Relaxed structures: Fd-3m MgCu2(100) on P21/c NdS2(100)

5 cells of MgCu2(100) on 4 of NdS2(100), with [031] along [021]; the film is strained by +4.0% and +3.6% in the plane and −3.5% along its normal. The learned potential PET-MAD placed the film on the substrate, for up to three pairs of terminations. DFT then relaxed up to 6 Å on each side of the interface, with the rest of the substrate held and the rest of the film rigid, and the same atoms of each slab alone.

The interface (70 Cu, 35 Mg, 48 Nd and 96 S atoms), relaxed in r2SCAN+rVV10:
249
Lattice="8.0703 8.0378 0 -8.0703 8.0378 0 0 0 50.4" pbc="T T F"
S -3.091 5.035 7.697
S 0.944 5.035 7.697
S 4.979 5.035 7.697
S -6.995 9.052 7.694
S -2.96 9.052 7.694
S 1.075 9.052 7.694
S 5.11 9.052 7.694
S 0.944 13.073 7.697
Nd -0.835 2.971 8.529
Nd -5.216 6.991 8.528
Nd -1.181 6.991 8.528
Nd 2.854 6.991 8.528
Nd 6.89 6.991 8.528
Nd -4.87 11.009 8.529
Nd -0.835 11.009 8.529
Nd 3.2 11.009 8.529
S -0.625 0.851 10.812
S -2.639 3.16 10.769
S 1.396 3.16 10.769
S -1.394 4.869 10.812
S 2.641 4.869 10.812
S -3.415 7.18 10.77
S 0.62 7.18 10.77
S 4.655 7.18 10.77
S -4.66 8.889 10.812
S -0.625 8.889 10.812
S 3.411 8.889 10.812
S -2.64 11.198 10.769
S 1.396 11.198 10.769
S -1.394 12.907 10.812
S 2.641 12.907 10.812
S 0.62 15.217 10.77
Nd -3.185 5.054 13.08
Nd 0.85 5.054 13.08
Nd 4.885 5.054 13.08
Nd -6.903 9.073 13.08
Nd -2.868 9.073 13.08
Nd 1.167 9.073 13.08
Nd 5.203 9.073 13.08
Nd 0.85 13.092 13.08
S -0.964 3.005 13.82
S -5.089 7.024 13.82
S -1.054 7.024 13.82
S 2.981 7.024 13.82
S 7.016 7.024 13.82
S -4.999 11.043 13.82
S -0.964 11.043 13.82
S 3.071 11.043 13.82
S -3.071 5.022 15.975
S 0.964 5.022 15.975
S 4.999 5.022 15.975
S -7.016 9.041 15.975
S -2.981 9.041 15.975
S 1.054 9.041 15.975
S 5.089 9.041 15.975
S 0.964 13.06 15.975
Nd -0.85 2.973 16.716
Nd -5.203 6.992 16.716
Nd -1.167 6.992 16.716
Nd 2.868 6.992 16.716
Nd 6.903 6.992 16.716
Nd -4.885 11.011 16.716
Nd -0.85 11.011 16.716
Nd 3.185 11.011 16.716
S -2.644 3.153 18.927
S 1.391 3.153 18.927
S -3.409 7.172 18.927
S 0.626 7.172 18.927
S 4.662 7.172 18.927
S -2.644 11.191 18.927
S 1.391 11.191 18.927
S 0.626 15.21 18.927
S -0.626 0.858 18.967
S -1.391 4.877 18.967
S 2.644 4.877 18.967
S -4.662 8.896 18.967
S -0.626 8.896 18.967
S 3.409 8.896 18.967
S -1.391 12.915 18.967
S 2.644 12.915 18.967
Nd -3.185 5.057 21.179
Nd 0.85 5.057 21.179
Nd 4.885 5.057 21.179
Nd -6.903 9.076 21.179
Nd -2.868 9.076 21.179
Nd 1.167 9.076 21.179
Nd 5.203 9.076 21.179
Nd 0.85 13.095 21.179
S -0.964 3.008 21.919
S -5.089 7.027 21.919
S -1.054 7.027 21.919
S 2.981 7.027 21.919
S 7.016 7.027 21.919
S -4.999 11.046 21.919
S -0.964 11.046 21.919
S 3.071 11.046 21.919
S -3.071 5.025 24.074
S 0.964 5.025 24.074
S 4.999 5.025 24.074
S -7.016 9.043 24.074
S -2.981 9.043 24.074
S 1.054 9.043 24.074
S 5.089 9.043 24.074
S 0.964 13.062 24.074
Nd -0.85 2.976 24.814
Nd -5.203 6.995 24.814
Nd -1.167 6.995 24.814
Nd 2.868 6.995 24.814
Nd 6.903 6.995 24.814
Nd -4.885 11.014 24.814
Nd -0.85 11.014 24.814
Nd 3.185 11.013 24.814
S 0.633 15.21 27.048
S -0.634 0.869 27.087
S -2.615 3.164 27.079
S 1.405 3.172 27.072
S -1.349 4.903 27.121
S 2.67 4.903 27.127
S -3.416 7.2 27.073
S 0.614 7.192 27.112
S 4.65 7.171 27.078
S -4.672 8.934 27.108
S 3.383 8.913 27.119
S -2.637 11.2 27.083
S 1.411 11.191 27.104
S -1.365 12.93 27.105
S 2.677 12.922 27.119
S -0.651 8.924 27.155
Nd -3.244 5.106 29.238
Nd -6.84 9.128 29.224
Nd 5.264 9.105 29.213
Nd 0.823 5.116 29.257
Nd 4.94 5.095 29.298
Nd -2.875 9.114 29.306
Nd 1.177 9.146 29.314
Nd 0.847 13.18 29.272
S 7.083 7.119 30.043
S -0.92 3.038 30.12
S 3.032 7.078 30.087
S -0.949 11.097 30.12
S 3.021 3.162 30.157
S -1.164 7.005 30.164
S -5.134 7.058 30.165
S 3.194 10.97 30.221
Cu 0.35 2.583 32.019
Cu -2.122 3.632 32.018
Cu 4.329 6.816 32
Cu 1.909 7.478 32.012
Cu -0.568 8.246 31.999
Cu -5.326 9.938 32.028
Cu 3.569 12.367 32.04
Cu -1.227 14.079 32.002
Cu -2.853 9.119 32.286
Cu 1.096 13.266 32.261
Mg -0.865 11.185 32.65
Mg -2.508 6.318 32.68
Mg -7.272 7.959 32.732
Mg 2.437 4.668 32.781
Mg 3.811 9.627 32.751
Cu -0.394 4.297 33.649
Cu 5.172 5.151 33.564
Cu 5.895 7.592 33.646
Cu 1.088 9.146 33.567
Cu -1.364 1.957 33.67
Cu -5.244 5.912 33.727
Cu 0.369 6.712 33.665
Cu -4.571 8.376 33.724
Cu -3.738 10.781 33.71
Cu 1.94 11.568 33.699
Mg 1.516 2.293 34.467
Mg -3.283 3.961 34.461
Mg 3.144 7.155 34.464
Mg -1.616 8.734 34.527
Mg -0.161 13.602 34.508
Cu 3.574 4.377 35.298
Cu 1.146 5.135 35.308
Cu -1.289 5.944 35.264
Cu -3.671 6.782 35.303
Cu -6.162 7.513 35.304
Cu 7.572 8.337 35.266
Cu 5.139 9.169 35.301
Cu 2.712 9.93 35.288
Cu 0.301 10.75 35.269
Cu -2.08 11.592 35.264
Mg -0.885 3.133 36.134
Mg 5.537 6.35 36.141
Mg 0.755 7.951 36.148
Mg 2.33 12.776 36.149
Mg -4.106 9.558 36.152
Cu 1.935 3.533 36.967
Cu -2.907 5.141 36.967
Cu 2.743 5.944 36.967
Cu -2.1 7.552 36.967
Cu 3.55 8.356 36.967
Cu -6.942 9.16 36.967
Cu -1.293 9.963 36.967
Cu 4.357 10.767 36.967
Cu -0.486 12.375 36.967
Cu 0.321 14.786 36.967
Mg -0.083 5.541 37.786
Mg -4.925 7.149 37.786
Mg 6.374 8.756 37.786
Mg 1.531 10.364 37.786
Mg -3.311 11.972 37.786
Cu 0.318 2.73 38.616
Cu -2.094 3.531 38.616
Cu 4.362 6.746 38.616
Cu 1.932 7.553 38.616
Cu -0.48 8.354 38.616
Cu -2.911 9.16 38.616
Cu -5.322 9.961 38.616
Cu 3.546 12.376 38.616
Cu 1.134 13.176 38.616
Cu -1.296 13.983 38.616
Mg 2.338 4.735 39.441
Mg -2.504 6.343 39.441
Mg -7.346 7.95 39.441
Mg 3.952 9.558 39.441
Mg -0.89 11.165 39.441
Cu -1.293 1.926 40.289
Cu -0.486 4.335 40.291
Cu 5.163 5.141 40.289
Cu -5.328 5.942 40.291
Cu 0.321 6.749 40.289
Cu 5.97 7.55 40.291
Cu -4.521 8.356 40.289
Cu 1.128 9.158 40.291
Cu -3.714 10.765 40.291
Cu 1.935 11.571 40.289
Mg 1.529 2.323 41.104
Mg -3.313 3.93 41.104
Mg 3.143 7.145 41.104
Mg -1.699 8.753 41.104
Mg -0.085 13.576 41.104
Cu 3.526 4.347 41.918
Cu 1.151 5.133 41.919
Cu -1.316 5.954 41.918
Cu -3.691 6.74 41.919
Cu -6.158 7.562 41.918
Cu 7.607 8.348 41.919
Cu 5.14 9.169 41.918
Cu 2.765 9.955 41.919
Cu 0.298 10.777 41.918
Cu -2.077 11.563 41.919
Mg -0.892 3.13 42.665
Mg 5.564 6.345 42.665
Mg 0.722 7.953 42.665
Mg -4.12 9.56 42.665
Mg 2.336 12.776 42.665

The strained slab of Fd-3m MgCu2(100) alone (70 Cu and 35 Mg atoms), relaxed in r2SCAN+rVV10:
105
Lattice="8.0703 8.0378 0 -8.0703 8.0378 0 0 0 24" pbc="T T F"
Cu 0.401 2.709 6.736
Cu -2.158 3.568 6.736
Cu 4.298 6.783 6.736
Cu 2.015 7.532 6.736
Cu -0.544 8.391 6.736
Cu -2.828 9.139 6.736
Cu -5.386 9.998 6.736
Cu 3.629 12.354 6.736
Cu 1.07 13.213 6.736
Cu -1.214 13.962 6.736
Mg 2.349 4.745 7.312
Mg -2.493 6.353 7.312
Mg -7.335 7.96 7.312
Mg 3.964 9.568 7.312
Mg -0.879 11.176 7.312
Cu -1.288 1.919 8.236
Cu -0.47 4.357 8.237
Cu -5.312 5.965 8.237
Cu 0.326 6.742 8.236
Cu 5.986 7.572 8.237
Cu -4.516 8.35 8.236
Cu 1.144 9.18 8.237
Cu -3.698 10.788 8.237
Cu 1.94 11.565 8.236
Cu -2.902 13.172 8.236
Mg 1.542 2.334 9.104
Mg -3.3 3.941 9.104
Mg 3.156 7.157 9.104
Mg -1.686 8.764 9.104
Mg -0.072 13.587 9.104
Cu 3.556 4.346 9.887
Cu 1.143 5.146 9.887
Cu -1.286 5.954 9.887
Cu -3.699 6.754 9.887
Cu -6.128 7.561 9.887
Cu 7.599 8.361 9.887
Cu 5.17 9.169 9.887
Cu 2.757 9.969 9.887
Cu 0.328 10.776 9.887
Cu -2.085 11.576 9.887
Mg -0.879 3.138 10.726
Mg 5.578 6.353 10.726
Mg 0.735 7.961 10.726
Mg -4.107 9.568 10.726
Mg 2.349 12.783 10.726
Cu 1.946 3.541 11.563
Cu -2.896 5.149 11.563
Cu 2.753 5.952 11.563
Cu -2.089 7.56 11.563
Cu 3.56 8.364 11.563
Cu -6.931 9.168 11.563
Cu -1.282 9.971 11.563
Cu 4.367 10.775 11.563
Cu -0.475 12.383 11.563
Cu 0.332 14.794 11.563
Mg -0.072 5.549 12.382
Mg -4.915 7.157 12.382
Mg 6.384 8.764 12.382
Mg 1.542 10.372 12.382
Mg -3.3 11.979 12.382
Cu 0.328 2.738 13.212
Cu -2.084 3.539 13.211
Cu 4.372 6.754 13.211
Cu 1.942 7.561 13.212
Cu -0.47 8.362 13.211
Cu -2.9 9.168 13.212
Cu -5.312 9.969 13.211
Cu 3.556 12.383 13.212
Cu 1.144 13.184 13.211
Cu -1.286 13.991 13.212
Mg 2.348 4.743 14.037
Mg -2.494 6.35 14.037
Mg -7.336 7.958 14.037
Mg 3.962 9.566 14.037
Mg -0.88 11.173 14.037
Cu -1.282 1.934 14.884
Cu -0.476 4.343 14.887
Cu -5.318 5.95 14.887
Cu 0.332 6.756 14.884
Cu 5.98 7.558 14.887
Cu -4.511 8.364 14.884
Cu 1.138 9.165 14.887
Cu -3.704 10.773 14.887
Cu 1.946 11.579 14.884
Cu -2.897 13.187 14.884
Mg 1.539 2.33 15.7
Mg -3.303 3.938 15.7
Mg 3.153 7.153 15.7
Mg -1.689 8.761 15.7
Mg -0.075 13.583 15.7
Cu 3.537 4.354 16.514
Cu 1.162 5.14 16.515
Cu -1.306 5.962 16.514
Cu -3.68 6.748 16.515
Cu -6.148 7.569 16.514
Cu 7.618 8.356 16.515
Cu 5.151 9.177 16.514
Cu 2.776 9.963 16.515
Cu 0.309 10.785 16.514
Cu -2.067 11.571 16.515
Mg -0.882 3.138 17.261
Mg 5.574 6.353 17.261
Mg 0.732 7.961 17.261
Mg -4.11 9.568 17.261
Mg 2.346 12.783 17.261

The interface (70 Cu, 35 Mg, 48 Nd and 96 S atoms), relaxed in r2SCAN+rVV10:
249
Lattice="8.0703 8.0378 0 -8.0703 8.0378 0 0 0 48" pbc="T T F"
S -3.091 5.035 6.585
S 0.944 5.035 6.585
S 4.979 5.035 6.585
S -6.995 9.052 6.583
S -2.96 9.052 6.583
S 1.075 9.052 6.583
S 5.11 9.052 6.583
S 0.944 13.073 6.585
Nd -0.835 2.971 7.418
Nd -5.216 6.991 7.416
Nd -1.181 6.991 7.416
Nd 2.854 6.991 7.416
Nd 6.89 6.991 7.416
Nd -4.87 11.009 7.418
Nd -0.835 11.009 7.418
Nd 3.2 11.009 7.418
S -0.625 0.851 9.701
S -2.639 3.16 9.657
S 1.396 3.16 9.657
S -1.394 4.869 9.7
S 2.641 4.869 9.7
S -3.415 7.18 9.659
S 0.62 7.18 9.659
S 4.655 7.18 9.659
S -4.66 8.889 9.701
S -0.625 8.889 9.701
S 3.411 8.889 9.701
S -2.64 11.198 9.657
S 1.396 11.198 9.657
S -1.394 12.907 9.7
S 2.641 12.907 9.7
S 0.62 15.217 9.659
Nd -3.185 5.054 11.968
Nd 0.85 5.054 11.968
Nd 4.885 5.054 11.968
Nd -6.903 9.073 11.968
Nd -2.868 9.073 11.968
Nd 1.167 9.073 11.968
Nd 5.203 9.073 11.968
Nd 0.85 13.092 11.968
S -0.964 3.005 12.709
S -5.089 7.024 12.709
S -1.054 7.024 12.709
S 2.981 7.024 12.709
S 7.016 7.024 12.709
S -4.999 11.043 12.709
S -0.964 11.043 12.709
S 3.071 11.043 12.709
S -3.071 5.022 14.863
S 0.964 5.022 14.863
S 4.999 5.022 14.863
S -7.016 9.041 14.863
S -2.981 9.041 14.863
S 1.054 9.041 14.863
S 5.089 9.041 14.863
S 0.964 13.06 14.863
Nd -0.85 2.973 15.604
Nd -5.203 6.992 15.604
Nd -1.167 6.992 15.604
Nd 2.868 6.992 15.604
Nd 6.903 6.992 15.604
Nd -4.885 11.011 15.604
Nd -0.85 11.011 15.604
Nd 3.185 11.011 15.604
S -2.644 3.153 17.815
S 1.391 3.153 17.815
S -3.409 7.172 17.815
S 0.626 7.172 17.815
S 4.662 7.172 17.815
S -2.644 11.191 17.815
S 1.391 11.191 17.815
S 0.626 15.21 17.815
S -0.626 0.858 17.856
S -1.391 4.877 17.856
S 2.644 4.877 17.856
S -4.662 8.896 17.856
S -0.626 8.896 17.856
S 3.409 8.896 17.856
S -1.391 12.915 17.856
S 2.644 12.915 17.856
Nd -3.185 5.057 20.067
Nd 0.85 5.057 20.067
Nd 4.885 5.057 20.067
Nd -6.903 9.076 20.067
Nd -2.868 9.076 20.067
Nd 1.167 9.076 20.067
Nd 5.203 9.076 20.067
Nd 0.85 13.095 20.067
S -0.964 3.008 20.808
S -5.089 7.027 20.808
S -1.054 7.027 20.808
S 2.981 7.027 20.808
S 7.016 7.027 20.808
S -4.999 11.046 20.808
S -0.964 11.046 20.808
S 3.071 11.046 20.808
S -3.071 5.025 22.962
S 0.964 5.025 22.962
S 4.999 5.025 22.962
S -7.016 9.043 22.962
S -2.981 9.043 22.962
S 1.054 9.043 22.962
S 5.089 9.043 22.962
S 0.964 13.062 22.962
Nd -0.85 2.976 23.703
Nd -5.203 6.995 23.703
Nd -1.167 6.995 23.703
Nd 2.868 6.995 23.703
Nd 6.903 6.995 23.703
Nd -4.885 11.014 23.703
Nd -0.85 11.014 23.703
Nd 3.185 11.013 23.703
S -2.625 3.146 25.986
S 1.4 3.147 25.989
S -1.366 4.889 26.013
S 2.642 4.898 26.022
S -3.417 7.178 25.976
S 0.591 7.206 25.994
S 4.65 7.193 25.978
S -4.694 8.912 25.995
S -0.653 8.95 26.008
S 3.382 8.916 26.021
S -2.633 11.245 25.966
S 1.366 11.223 25.951
S 2.648 12.949 25.986
S -1.36 12.972 26.046
S 0.608 15.192 26.029
S -0.663 0.851 26.075
Nd 0.755 5.08 28.127
Nd 4.774 5.109 28.108
Nd -6.776 9.121 28.096
Nd -2.814 9.231 28.054
Nd -3.177 5.118 28.159
Nd 1.097 9.132 28.229
Nd 5.186 9.062 28.235
Nd 0.898 13.157 28.215
S 3.074 11.074 28.721
S 2.885 7.052 28.944
S -0.888 2.953 29.042
S -1.195 7.112 29.062
S -0.957 11.141 29.127
S 6.935 6.962 29.221
S -5.013 7.075 29.164
S -4.956 11.095 29.238
Mg -3.1 7.684 30.856
Mg -1.442 12.937 30.912
Mg -0.134 1.655 31.016
Mg 1.69 6.576 31
Mg 3.281 11.2 31.044
Cu 2.055 3.629 31.339
Cu -1.142 10.034 31.307
Cu -3.619 10.806 31.274
Cu -5.24 5.955 31.355
Cu -0.358 4.494 31.506
Cu 6.058 7.683 31.468
Cu 0.489 14.826 31.529
Cu 3.77 8.5 31.611
Cu -2.763 5.085 31.689
Cu 1.199 9.244 31.69
Mg -5.639 8.831 32.333
Mg 4.16 5.576 32.413
Mg -0.736 7.227 32.477
Mg 5.636 10.421 32.534
Mg 0.866 12.089 32.459
Cu -2.806 9.23 33.017
Cu 1.321 5.174 33.145
Cu -2.018 11.611 33.12
Cu -0.359 0.356 33.228
Cu 0.485 2.83 33.211
Cu -3.645 6.816 33.212
Cu 3.59 12.494 33.249
Cu -1.183 14.081 33.231
Cu 2.13 7.631 33.279
Cu 2.829 10.04 33.298
Mg -4.801 11.213 33.947
Mg -6.401 6.459 34.008
Mg 4.904 7.984 34.048
Mg -0.032 9.676 34.033
Mg -1.531 4.801 34.07
Cu -4.399 8.468 34.841
Cu -1.147 1.989 34.891
Cu 2.879 5.975 34.876
Cu 0.459 6.795 34.877
Cu -1.997 7.66 34.855
Cu -6.814 9.242 34.892
Cu 4.473 10.871 34.907
Cu 2.021 11.652 34.912
Cu -0.399 12.441 34.874
Cu -2.782 13.209 34.9
Mg 0.883 4.002 35.689
Mg -3.992 5.618 35.692
Mg 2.445 8.835 35.707
Mg -2.425 10.435 35.656
Mg -0.753 15.252 35.706
Cu -1.983 3.605 36.54
Cu 3.667 4.408 36.54
Cu -1.176 6.016 36.54
Cu 4.473 6.82 36.54
Cu -6.018 7.624 36.54
Cu -0.369 8.427 36.54
Cu 5.28 9.231 36.54
Cu -5.211 10.035 36.54
Cu 0.438 10.839 36.54
Cu 1.245 13.25 36.54
Mg 0.036 1.593 37.354
Mg 1.65 6.416 37.354
Mg -3.192 8.024 37.354
Mg 3.264 11.239 37.354
Mg -1.578 12.846 37.354
Cu 2.056 3.603 38.202
Cu -0.369 4.408 38.2
Cu -2.786 5.211 38.202
Cu -5.211 6.015 38.2
Cu 6.087 7.623 38.2
Cu 3.67 8.426 38.202
Cu 1.245 9.23 38.2
Cu -1.172 10.033 38.202
Cu -3.597 10.838 38.2
Cu 0.442 14.856 38.202
Mg -2.385 2.395 38.989
Mg 4.071 5.61 38.989
Mg -0.771 7.218 38.989
Mg -5.613 8.825 38.989
Mg 0.843 12.04 38.989
Cu -0.374 0.378 39.855
Cu 0.441 2.809 39.852
Cu -4.401 4.417 39.852
Cu 1.24 5.201 39.855
Cu -3.602 6.808 39.855
Cu 2.055 7.632 39.852
Cu -2.787 9.24 39.852
Cu 2.854 10.023 39.855
Cu -1.988 11.631 39.855
Cu -1.173 14.062 39.852
Mg -1.577 4.807 40.737
Mg -6.419 6.414 40.737
Mg 4.879 8.022 40.737
Mg 0.037 9.629 40.737
Mg -4.805 11.237 40.737
Cu -1.248 2.023 41.358
Cu 5.209 5.238 41.358
Cu 2.933 5.989 41.355
Cu 0.366 6.845 41.358
Cu -1.909 7.596 41.355
Cu -4.476 8.453 41.358
Cu -6.751 9.204 41.355
Cu 4.547 10.811 41.355
Cu 1.98 11.668 41.358
Cu -0.295 12.419 41.355

The strained slab of Fd-3m MgCu2(100) alone (70 Cu and 35 Mg atoms), relaxed in r2SCAN+rVV10:
105
Lattice="8.0703 8.0378 0 -8.0703 8.0378 0 0 0 24" pbc="T T F"
Mg 0.032 1.603 6.742
Mg 1.646 6.426 6.742
Mg -3.196 8.033 6.742
Mg 3.26 11.248 6.742
Mg -1.582 12.856 6.742
Cu 2.086 3.6 7.489
Cu -0.406 4.43 7.489
Cu -2.757 5.207 7.489
Cu -5.248 6.038 7.489
Cu 6.051 7.645 7.489
Cu 3.7 8.422 7.489
Cu 1.208 9.253 7.489
Cu -1.143 10.03 7.489
Cu -3.634 10.861 7.489
Cu 0.471 14.853 7.489
Mg -2.389 2.406 8.284
Mg 4.067 5.621 8.284
Mg -0.775 7.229 8.284
Mg -5.617 8.836 8.284
Mg 0.839 12.051 8.284
Cu -0.373 0.394 9.111
Cu 0.439 2.812 9.11
Cu -4.403 4.42 9.11
Cu 1.241 5.217 9.111
Cu -3.601 6.824 9.111
Cu 2.053 7.635 9.11
Cu -2.789 9.242 9.11
Cu 2.855 10.039 9.111
Cu -1.987 11.647 9.111
Cu -1.175 14.065 9.11
Mg -1.581 4.817 9.96
Mg -6.423 6.425 9.96
Mg 4.875 8.032 9.96
Mg 0.033 9.64 9.96
Mg -4.809 11.247 9.96
Cu -1.18 2.001 10.773
Cu 2.861 6.029 10.772
Cu 0.434 6.824 10.773
Cu -1.981 7.637 10.772
Cu -4.408 8.431 10.773
Cu -6.824 9.244 10.772
Cu 4.475 10.852 10.772
Cu 2.048 11.646 10.773
Cu -0.367 12.459 10.772
Cu -2.794 13.254 10.773
Mg 0.84 4.014 11.595
Mg -4.002 5.622 11.595
Mg 2.454 8.837 11.595
Mg -2.388 10.445 11.595
Mg -0.774 15.267 11.595
Cu -1.984 3.614 12.443
Cu 3.665 4.417 12.443
Cu -1.177 6.025 12.443
Cu 4.472 6.829 12.443
Cu -6.02 7.632 12.443
Cu -0.37 8.436 12.443
Cu 5.279 9.24 12.443
Cu -5.213 10.044 12.443
Cu 0.437 10.848 12.443
Cu 1.244 13.259 12.443
Mg 0.034 1.602 13.257
Mg 1.648 6.425 13.257
Mg -3.194 8.033 13.257
Mg 3.262 11.248 13.257
Mg -1.58 12.855 13.257
Cu 2.054 3.612 14.105
Cu -0.371 4.417 14.103
Cu -2.788 5.22 14.105
Cu -5.213 6.024 14.103
Cu 6.085 7.632 14.103
Cu 3.668 8.435 14.105
Cu 1.243 9.239 14.103
Cu -1.174 10.042 14.105
Cu -3.599 10.847 14.103
Cu 0.44 14.865 14.105
Mg -2.387 2.404 14.892
Mg 4.069 5.619 14.892
Mg -0.773 7.227 14.892
Mg -5.615 8.834 14.892
Mg 0.841 12.049 14.892
Cu -0.376 0.387 15.757
Cu 0.439 2.818 15.754
Cu -4.403 4.426 15.754
Cu 1.238 5.21 15.757
Cu -3.604 6.817 15.757
Cu 2.053 7.641 15.754
Cu -2.789 9.249 15.754
Cu 2.852 10.032 15.757
Cu -1.99 11.64 15.757
Cu -1.175 14.071 15.754
Mg -1.579 4.816 16.64
Mg -6.421 6.423 16.64
Mg 4.878 8.031 16.64
Mg 0.035 9.638 16.64
Mg -4.807 11.246 16.64
Cu -1.249 2.031 17.261
Cu 5.207 5.247 17.261
Cu 2.932 5.997 17.258
Cu 0.365 6.854 17.261
Cu -1.911 7.605 17.258
Cu -4.478 8.462 17.261
Cu -6.753 9.213 17.258
Cu 4.546 10.82 17.258
Cu 1.979 11.677 17.261
Cu -0.297 12.428 17.258
